Relaxed structures: P-3m1 La2O3(01-11) on P-1 HfZrO4(001) [baddeleyite (001)]

3 cells of La2O3(01-11) on 3 of HfZrO4(001), with [11-2-3] along [1-10]; the film is strained by +1.0% and −3.7% in the plane and +2.8% along its normal. The learned potential PET-MAD placed the film on the substrate, for up to three pairs of terminations. DFT then relaxed up to 6 Å on each side of the interface, with the rest of the substrate held and the rest of the film rigid, and the same atoms of each slab alone.

The interface (24 Hf, 42 La, 159 O and 24 Zr atoms), relaxed in r2SCAN+rVV10:
249
Lattice="-5.1058 5.1936 0 -10.2489 -5.1936 0 0 0 56" pbc="T T F"
O -12.128 -1.061 7.179
O -7.01 -1.061 7.179
O -6.997 4.133 7.179
O -9.78 -3.581 7.499
O -9.768 1.612 7.499
O -4.649 1.612 7.499
Hf -8.244 -2.327 8.103
Hf -8.231 2.866 8.103
Hf -3.113 2.866 8.103
Zr -10.976 0.219 8.307
Zr -5.858 0.219 8.307
Zr -0.739 0.219 8.307
O -9.48 -1.016 8.843
O -4.362 -1.016 8.843
O -4.349 4.178 8.843
O -12.551 1.336 9.239
O -7.433 1.336 9.239
O -2.315 1.336 9.239
O -12.211 -1.351 9.761
O -7.093 -1.351 9.761
O -7.08 3.843 9.761
O -10.257 -4.221 10.278
O -10.244 0.973 10.278
O -5.126 0.973 10.278
Zr -13.692 -0.189 10.672
Zr -8.574 -0.189 10.672
Zr -3.456 -0.189 10.672
Hf -11.436 -2.779 11.055
Hf -6.318 -2.779 11.055
Hf -6.305 2.415 11.055
O -9.772 -1.647 11.419
O -4.654 -1.647 11.419
O -4.642 3.546 11.419
O -7.894 -3.865 12.005
O -7.881 1.329 12.005
O -2.763 1.329 12.005
O -12.551 -1.22 12.322
O -7.433 -1.22 12.322
O -7.42 3.974 12.322
O -10.699 -3.424 12.993
O -10.687 1.769 12.993
O -5.569 1.769 12.993
Hf -8.972 -2.354 13.27
Hf -8.959 2.839 13.27
Hf -3.841 2.839 13.27
Zr -11.868 0.25 13.698
Zr -6.75 0.25 13.698
Zr -1.632 0.25 13.698
O -10.14 -0.838 13.973
O -5.022 -0.838 13.973
O -5.01 4.355 13.973
O -8.342 -3.815 14.686
O -8.329 1.379 14.686
O -3.211 1.379 14.686
O -12.949 -1.323 14.902
O -7.831 -1.323 14.902
O -2.713 -1.323 14.902
O -11.138 0.894 15.614
O -6.02 0.894 15.614
O -0.902 0.894 15.614
Zr -14.529 -0.194 15.889
Zr -9.411 -0.194 15.889
Zr -4.292 -0.194 15.889
Hf -12.319 -2.783 16.317
Hf -7.201 -2.783 16.317
Hf -7.189 2.41 16.317
O -10.592 -1.713 16.594
O -5.474 -1.713 16.594
O -5.461 3.48 16.594
O -8.766 -3.898 17.298
O -8.753 1.296 17.298
O -3.635 1.296 17.298
O -13.388 -1.251 17.514
O -8.27 -1.251 17.514
O -3.152 -1.251 17.514
O -11.562 -3.435 18.217
O -11.549 1.758 18.217
O -6.431 1.758 18.217
Hf -9.834 -2.366 18.494
Hf -4.716 -2.366 18.494
Hf -4.704 2.828 18.494
Zr -12.73 0.239 18.922
Zr -7.612 0.239 18.922
Zr -2.494 0.239 18.922
O -11.003 -0.85 19.197
O -5.885 -0.85 19.197
O -5.872 4.344 19.197
O -9.204 -3.826 19.91
O -9.192 1.368 19.91
O -4.074 1.368 19.91
O -13.812 -1.334 20.126
O -8.694 -1.334 20.126
O -3.575 -1.334 20.126
O -12.001 0.883 20.838
O -6.882 0.883 20.838
O -1.764 0.883 20.838
Zr -10.273 -0.206 21.113
Zr -5.155 -0.206 21.113
Zr -5.142 4.988 21.113
Hf -8.063 -2.794 21.541
Hf -8.051 2.399 21.541
Hf -2.933 2.399 21.541
O -11.454 -1.725 21.818
O -6.336 -1.725 21.818
O -6.324 3.469 21.818
O -9.626 -3.914 22.495
O -9.607 1.286 22.487
O -4.482 1.269 22.551
O -9.143 -1.259 22.751
O -4.006 -1.264 22.8
O -4.012 3.92 22.755
O -7.286 -3.473 23.39
O -7.251 1.7 23.404
O -2.145 1.677 23.451
Hf -10.711 -2.372 23.728
Hf -5.629 -2.335 23.704
Hf -5.522 2.773 23.76
Zr -8.49 0.252 24.081
Zr -13.629 0.251 24.154
Zr -3.288 0.209 24.267
O -6.819 -0.862 24.401
O -11.907 -0.924 24.477
O -6.814 4.081 24.682
O -10.029 1.392 25.023
O -10.015 -3.765 25.062
O -4.846 1.361 25.233
O -9.551 -1.254 25.432
O -4.351 3.905 25.384
O -4.525 -1.294 25.461
O -12.743 1.026 25.952
O -7.68 1.068 26.031
O -2.471 0.83 26.146
Zr -6.115 -0.167 26.35
Zr -11.142 -0.095 26.315
Zr -5.978 4.658 26.598
Hf -8.901 -2.77 26.692
Hf -8.995 2.38 26.655
Hf -3.414 2.508 26.828
O -7.058 -1.806 27.015
O -12.278 -1.331 27.32
O -9.993 -4.361 27.569
O -7.715 3.573 27.616
O -10.18 1.163 27.672
O -5.055 3.184 27.807
O -5.72 0.258 28.27
O -9.391 -1.766 28.403
O -2.806 1.892 28.682
La -7.089 -1.674 29.505
La -10.776 -3.327 29.571
La -3.669 -0.056 29.6
La -6.725 2.236 29.584
La -13.858 -1.157 29.89
O -4.679 -2.258 30.023
La -10.349 0.477 30.011
O -12.88 1.182 30.021
O -1.176 -0.552 30.085
O -8.014 0.35 30.416
O -11.649 -1.411 30.614
O -4.771 2.003 30.635
O -10.315 -3.588 31.854
O -6.918 -1.853 31.861
O -3.485 -0.165 31.89
La -8.086 -3.766 32.534
O -10.428 0.656 32.545
La -4.652 -2.064 32.573
O -13.951 -1.042 32.582
La -1.237 -0.364 32.574
La -7.851 0.013 32.931
O -7.075 2.402 32.856
La -11.308 -1.75 32.996
La -4.487 1.716 32.986
O -9.088 -1.857 33.76
O -5.659 -0.174 33.766
O -2.252 1.591 33.768
O -12.822 0.99 34.874
O -9.405 2.722 34.874
O -5.989 4.453 34.874
La -14.001 -0.902 35.621
La -10.585 0.83 35.621
La -7.168 2.561 35.621
O -11.37 -1.617 35.842
O -7.953 0.115 35.842
O -4.537 1.846 35.842
La -8.732 -2.33 36.055
La -5.316 -0.599 36.055
La -1.899 1.132 36.055
O -9.911 -4.224 36.804
O -6.495 -2.493 36.804
O -3.079 -0.761 36.804
O -13.72 -1.319 37.922
O -10.304 0.413 37.922
O -6.888 2.144 37.922
La -11.484 -1.479 38.669
La -8.067 0.252 38.669
La -4.651 1.983 38.669
O -8.852 -2.194 38.89
O -5.436 -0.463 38.89
O -2.02 1.268 38.89
La -9.631 -4.639 39.103
La -6.214 -2.908 39.103
La -2.798 -1.177 39.103
O -12.5 0.392 39.852
O -9.084 2.123 39.852
O -5.667 3.854 39.852
O -11.203 -1.896 40.97
O -7.787 -0.165 40.97
O -4.37 1.566 40.97
La -8.966 -2.057 41.717
La -5.55 -0.326 41.717
La -2.133 1.405 41.717
O -9.751 -4.503 41.937
O -6.335 -2.772 41.937
O -2.918 -1.041 41.937
La -12.219 -0.023 42.151
La -8.803 1.708 42.151
La -5.386 3.439 42.151
O -13.399 -1.917 42.9
O -9.982 -0.186 42.9
O -6.566 1.545 42.9
O -8.654 -2.46 43.998
O -5.237 -0.729 43.998
O -1.821 1.002 43.998
La -9.845 -4.347 44.713
La -6.429 -2.615 44.713
La -3.012 -0.884 44.713
O -12.309 0.147 45.079
O -8.893 1.879 45.079
O -5.477 3.61 45.079
La -13.075 -2.312 45.232
La -9.658 -0.581 45.232
La -6.242 1.151 45.232
O -10.832 -2.503 45.915
O -7.415 -0.772 45.915
O -3.999 0.96 45.915
O -9.53 -4.682 46.985
O -6.114 -2.951 46.985
O -2.698 -1.22 46.985
La -12.421 0.363 47.684
La -9.005 2.095 47.684
La -5.588 3.826 47.684
O -13.292 -2.034 47.792
O -9.876 -0.303 47.792
O -6.46 1.429 47.792
La -10.471 -2.85 48.21
La -7.055 -1.119 48.21
La -3.638 0.612 48.21
O -8.249 -3.018 48.849
O -4.833 -1.287 48.849
O -1.416 0.444 48.849

The strained slab of P-3m1 La2O3(01-11) alone (42 La and 63 O atoms), relaxed in r2SCAN+rVV10:
105
Lattice="-5.1058 5.1936 0 -10.2489 -5.1936 0 0 0 33.6" pbc="T T F"
O -9.478 -1.306 6.796
O -6.062 0.425 6.797
O -2.645 2.157 6.796
La -10.684 -3.192 7.457
La -7.267 -1.461 7.457
La -3.851 0.27 7.457
O -12.953 1.182 7.854
O -9.538 2.913 7.855
O -6.12 4.644 7.855
La -13.838 -1.21 7.963
La -10.421 0.521 7.963
La -7.005 2.252 7.965
O -11.619 -1.361 8.671
O -8.203 0.37 8.671
O -4.785 2.101 8.671
O -10.303 -3.561 9.747
O -6.887 -1.83 9.747
O -3.47 -0.099 9.747
La -8.059 -3.743 10.445
La -4.643 -2.011 10.445
La -1.226 -0.28 10.445
O -13.937 -1.015 10.596
O -10.521 0.716 10.596
O -7.104 2.446 10.595
La -11.299 -1.715 10.955
La -7.883 0.016 10.955
La -4.466 1.747 10.955
O -9.072 -1.866 11.69
O -5.656 -0.134 11.689
O -2.239 1.597 11.689
O -12.833 1.032 12.788
O -9.417 2.763 12.788
O -6 4.494 12.788
La -14.012 -0.86 13.535
La -10.596 0.871 13.535
La -7.18 2.602 13.535
O -11.381 -1.575 13.755
O -7.965 0.156 13.755
O -4.548 1.887 13.755
La -8.743 -2.289 13.969
La -5.327 -0.557 13.969
La -1.911 1.174 13.969
O -9.923 -4.182 14.718
O -6.506 -2.451 14.718
O -3.09 -0.72 14.718
O -13.732 -1.277 15.836
O -10.316 0.454 15.836
O -6.899 2.185 15.836
La -11.495 -1.438 16.583
La -8.079 0.293 16.583
La -4.662 2.024 16.583
O -8.864 -2.153 16.803
O -5.447 -0.422 16.803
O -2.031 1.309 16.803
La -9.642 -4.598 17.017
La -6.226 -2.866 17.017
La -2.809 -1.135 17.017
O -12.511 0.433 17.766
O -9.095 2.165 17.766
O -5.678 3.896 17.766
O -11.214 -1.855 18.883
O -7.798 -0.124 18.883
O -4.382 1.607 18.883
La -8.977 -2.016 19.63
La -5.561 -0.285 19.63
La -2.145 1.447 19.63
O -9.762 -4.462 19.851
O -6.346 -2.731 19.851
O -2.93 -0.999 19.851
La -12.23 0.018 20.065
La -8.814 1.75 20.065
La -5.398 3.481 20.065
O -13.41 -1.876 20.813
O -9.994 -0.144 20.813
O -6.577 1.587 20.813
O -8.665 -2.419 21.912
O -5.249 -0.688 21.912
O -1.832 1.043 21.912
La -9.856 -4.305 22.626
La -6.44 -2.574 22.626
La -3.024 -0.843 22.626
O -12.321 0.189 22.993
O -8.904 1.92 22.993
O -5.488 3.651 22.993
La -13.086 -2.27 23.146
La -9.67 -0.539 23.146
La -6.253 1.192 23.146
O -10.843 -2.461 23.829
O -7.427 -0.73 23.829
O -4.01 1.001 23.829
O -9.542 -4.641 24.899
O -6.125 -2.91 24.899
O -2.709 -1.179 24.899
La -12.432 0.405 25.597
La -9.016 2.136 25.597
La -5.6 3.867 25.597
O -13.304 -1.992 25.705
O -9.887 -0.261 25.705
O -6.471 1.47 25.705
La -10.482 -2.809 26.123
La -7.066 -1.078 26.123
La -3.65 0.653 26.123
O -8.26 -2.977 26.763
O -4.844 -1.246 26.763
O -1.428 0.485 26.763

The interface (24 Hf, 42 La, 159 O and 24 Zr atoms), relaxed in r2SCAN+rVV10:
249
Lattice="-5.1058 5.1936 0 -10.2489 -5.1936 0 0 0 56" pbc="T T F"
O -12.556 -1.474 7.147
O -7.438 -1.474 7.147
O -7.426 3.72 7.147
O -10.261 -4.119 7.49
O -10.248 1.075 7.49
O -5.13 1.075 7.49
Zr -13.798 -0.184 8.043
Zr -8.68 -0.184 8.043
Zr -3.561 -0.184 8.043
Hf -11.428 -2.714 8.324
Hf -6.309 -2.714 8.324
Hf -6.297 2.48 8.324
O -9.892 -1.516 8.806
O -4.774 -1.516 8.806
O -4.761 3.677 8.806
O -7.887 -3.838 9.213
O -7.875 1.356 9.213
O -2.757 1.356 9.213
O -12.617 -1.195 9.717
O -7.499 -1.195 9.717
O -2.381 -1.195 9.717
O -10.678 -3.468 10.254
O -10.665 1.725 10.254
O -5.547 1.725 10.254
Hf -8.983 -2.338 10.629
Hf -8.971 2.856 10.629
Hf -3.852 2.856 10.629
Zr -11.848 0.26 11.01
Zr -6.73 0.26 11.01
Zr -1.611 0.26 11.01
O -10.182 -0.885 11.374
O -5.064 -0.885 11.374
O -5.051 4.308 11.374
O -8.331 -3.834 11.969
O -8.318 1.36 11.969
O -3.2 1.36 11.969
O -12.974 -1.332 12.279
O -7.856 -1.332 12.279
O -2.737 -1.332 12.279
O -11.138 0.894 12.965
O -6.02 0.894 12.965
O -0.902 0.894 12.965
Zr -14.529 -0.194 13.24
Zr -9.411 -0.194 13.24
Zr -4.292 -0.194 13.24
Hf -12.319 -2.783 13.668
Hf -7.201 -2.783 13.668
Hf -7.189 2.41 13.668
O -10.592 -1.713 13.945
O -5.474 -1.713 13.945
O -5.461 3.48 13.945
O -8.766 -3.898 14.649
O -8.753 1.296 14.649
O -3.635 1.296 14.649
O -13.388 -1.251 14.865
O -8.27 -1.251 14.865
O -3.152 -1.251 14.865
O -11.562 -3.435 15.568
O -11.549 1.758 15.568
O -6.431 1.758 15.568
Hf -9.834 -2.366 15.845
Hf -4.716 -2.366 15.845
Hf -4.704 2.828 15.845
Zr -12.73 0.239 16.273
Zr -7.612 0.239 16.273
Zr -2.494 0.239 16.273
O -11.003 -0.85 16.549
O -5.885 -0.85 16.549
O -5.872 4.344 16.549
O -9.204 -3.826 17.261
O -9.192 1.368 17.261
O -4.074 1.368 17.261
O -13.812 -1.334 17.477
O -8.694 -1.334 17.477
O -3.575 -1.334 17.477
O -12.001 0.883 18.189
O -6.882 0.883 18.189
O -1.764 0.883 18.189
Zr -10.273 -0.206 18.464
Zr -5.155 -0.206 18.464
Zr -5.142 4.988 18.464
Hf -8.063 -2.794 18.892
Hf -8.051 2.399 18.892
Hf -2.933 2.399 18.892
O -11.454 -1.725 19.169
O -6.336 -1.725 19.169
O -6.324 3.469 19.169
O -9.628 -3.909 19.873
O -9.616 1.284 19.873
O -4.497 1.284 19.873
O -9.132 -1.262 20.089
O -4.014 -1.262 20.089
O -4.002 3.932 20.089
O -7.306 -3.447 20.792
O -7.294 1.747 20.792
O -2.175 1.747 20.792
Hf -10.697 -2.377 21.069
Hf -5.579 -2.377 21.069
Hf -5.566 2.817 21.069
Zr -13.593 0.228 21.497
Zr -8.475 0.228 21.497
Zr -3.357 0.228 21.497
O -11.865 -0.861 21.772
O -6.747 -0.861 21.772
O -6.735 4.333 21.772
O -10.055 -3.832 22.485
O -10.071 1.334 22.465
O -4.923 1.347 22.479
O -4.433 -1.357 22.667
O -9.569 -1.348 22.7
O -4.428 3.846 22.723
O -7.728 0.874 23.366
O -2.584 0.949 23.432
O -12.881 0.868 23.475
Zr -11.147 -0.25 23.69
Zr -5.984 -0.203 23.69
Zr -0.899 -0.215 23.703
Hf -8.916 -2.751 24.125
Hf -8.919 2.355 24.068
Hf -3.87 2.358 24.179
O -7.224 3.465 24.323
O -7.23 -1.637 24.439
O -12.52 -1.522 24.629
O -10.526 1.257 24.995
O -10.385 -3.956 25.131
O -5.401 1.254 25.073
O -9.993 -1.335 25.295
O -4.757 -1.301 25.255
O -4.937 3.893 25.353
O -8.149 1.538 25.998
O -8.102 -3.321 26.122
O -3.078 1.776 26.104
Hf -6.296 -2.384 26.206
Hf -11.514 -2.637 26.346
Zr -13.68 -0.09 26.26
Hf -6.662 2.903 26.288
Zr -9.556 0.189 26.737
Zr -4.452 0.292 26.911
O -2.57 -0.817 27.137
O -11.835 -0.718 27.057
O -6.212 -0.801 27.336
O -5.497 2.072 27.631
O -10.43 1.733 27.681
O -14.25 0.02 28.027
O -11.35 -3.148 28.249
O -8.946 -0.897 28.232
O -4.344 0.146 28.934
La -9.208 -3.162 29.49
La -5.625 -1.73 29.604
La -12.574 -1.159 29.61
La -2.101 0.033 29.563
O -12.037 1.308 30.057
La -5.513 2.046 30.05
O -8.236 2.815 30.122
La -9.089 0.552 30.203
O -5.013 4.362 30.27
O -3.149 2.08 30.545
O -10.437 -1.36 30.633
O -6.877 0.049 30.586
O -9.138 -3.572 31.789
O -5.532 -2.023 31.928
O -2.176 -0.164 31.908
O -9.105 0.575 32.648
La -12.005 1.343 32.579
O -5.747 2.262 32.649
La -8.394 3.124 32.627
La -5.016 4.824 32.608
O -12.663 -1.048 32.912
La -10.086 -1.773 33.011
La -6.565 -0.136 33.031
La -3.137 1.693 32.982
O -11.198 -3.66 33.82
O -7.828 -1.973 33.786
O -4.348 -0.196 33.803
O -11.533 0.933 34.92
O -8.116 2.664 34.92
O -4.7 4.396 34.92
La -12.712 -0.959 35.667
La -9.296 0.772 35.667
La -5.879 2.504 35.667
O -10.081 -1.674 35.887
O -6.664 0.058 35.887
O -3.248 1.789 35.887
La -10.859 -4.118 36.101
La -7.443 -2.387 36.101
La -4.027 -0.656 36.101
O -8.622 -4.281 36.849
O -5.206 -2.55 36.849
O -1.79 -0.819 36.849
O -12.431 -1.376 37.967
O -9.015 0.356 37.967
O -5.599 2.087 37.967
La -10.194 -1.536 38.714
La -6.778 0.195 38.714
La -3.362 1.926 38.714
O -10.979 -3.983 38.935
O -7.563 -2.251 38.935
O -4.147 -0.52 38.935
La -13.447 0.498 39.148
La -10.031 2.229 39.148
La -6.615 3.96 39.148
O -11.211 0.335 39.897
O -7.794 2.066 39.897
O -4.378 3.797 39.897
O -9.914 -1.953 41.015
O -6.498 -0.222 41.015
O -3.081 1.509 41.015
La -11.093 -3.845 41.762
La -7.677 -2.114 41.762
La -4.261 -0.383 41.762
O -13.568 0.633 41.983
O -10.151 2.364 41.983
O -6.735 4.096 41.983
La -10.93 -0.08 42.196
La -7.514 1.651 42.196
La -4.097 3.382 42.196
O -12.109 -1.974 42.945
O -8.693 -0.243 42.945
O -5.277 1.488 42.945
O -10.781 -4.249 44.044
O -7.365 -2.517 44.044
O -3.948 -0.786 44.044
La -13.662 0.79 44.758
La -10.245 2.521 44.758
La -6.829 4.252 44.758
O -11.02 0.09 45.125
O -7.604 1.821 45.125
O -4.188 3.553 45.125
La -11.786 -2.369 45.278
La -8.369 -0.638 45.278
La -4.953 1.094 45.278
O -9.542 -2.56 45.96
O -6.126 -0.829 45.96
O -2.71 0.903 45.96
O -13.347 0.454 47.03
O -9.931 2.185 47.03
O -6.514 3.917 47.03
La -11.132 0.306 47.729
La -7.716 2.038 47.729
La -4.299 3.769 47.729
O -12.003 -2.091 47.837
O -8.587 -0.36 47.837
O -5.171 1.371 47.837
La -9.182 -2.907 48.255
La -5.766 -1.176 48.255
La -2.349 0.555 48.255
O -10.376 -4.807 48.895
O -6.96 -3.076 48.895
O -3.544 -1.344 48.895
